Relaxed structures: P63/mmc LiO(0001) on Fm-3m Li2O(111)

2 cells of LiO(0001) on 2 of Li2O(111), with [2-1-10] along [10-1]; the film is strained by +4.1% and +4.1% in the plane and −0.4% along its normal. The learned potential PET-MAD placed the film on the substrate, for up to three pairs of terminations. DFT then relaxed up to 6 Å on each side of the interface, with the rest of the substrate held and the rest of the film rigid, and the same atoms of each slab alone.

The strained slab of P63/mmc LiO(0001) alone (20 Li and 20 O atoms), relaxed in r2SCAN+rVV10:
40
Lattice="3.2277 0 0 0 5.5906 0 0 0 30.72" pbc="T T F"
Li 1.609 2.786 6.493
O 3.222 3.687 6.979
O 1.607 1.053 7.17
Li 1.604 4.822 7.654
Li 3.22 1.724 7.934
O 3.218 3.655 8.507
O 1.605 0.926 8.689
Li 1.603 2.787 9.697
Li 3.216 5.542 9.739
O 3.218 1.849 10.833
O 1.604 4.639 10.828
Li 1.604 0.917 11.589
Li 3.218 3.713 11.589
O 3.218 1.847 12.36
O 1.604 4.643 12.36
Li 1.603 2.78 13.472
Li 3.217 5.576 13.472
O 1.604 0.917 14.585
O 3.218 3.712 14.585
Li 3.217 1.849 15.357
Li 1.603 4.644 15.357
O 1.603 0.919 16.129
O 3.217 3.714 16.129
Li 1.605 2.781 17.241
Li 3.219 5.577 17.241
O 3.218 1.85 18.352
O 1.604 4.645 18.352
Li 1.604 0.917 19.124
Li 3.218 3.713 19.124
O 3.218 1.847 19.895
O 1.604 4.643 19.895
Li 1.595 2.756 20.969
Li 3.211 5.589 21.018
O 3.218 3.733 22.013
O 1.605 0.862 22.176
Li 1.606 4.521 22.781
Li 3.215 2.017 23.05
O 3.221 3.845 23.537
O 1.611 0.879 23.706
Li 3.224 5.576 24.2
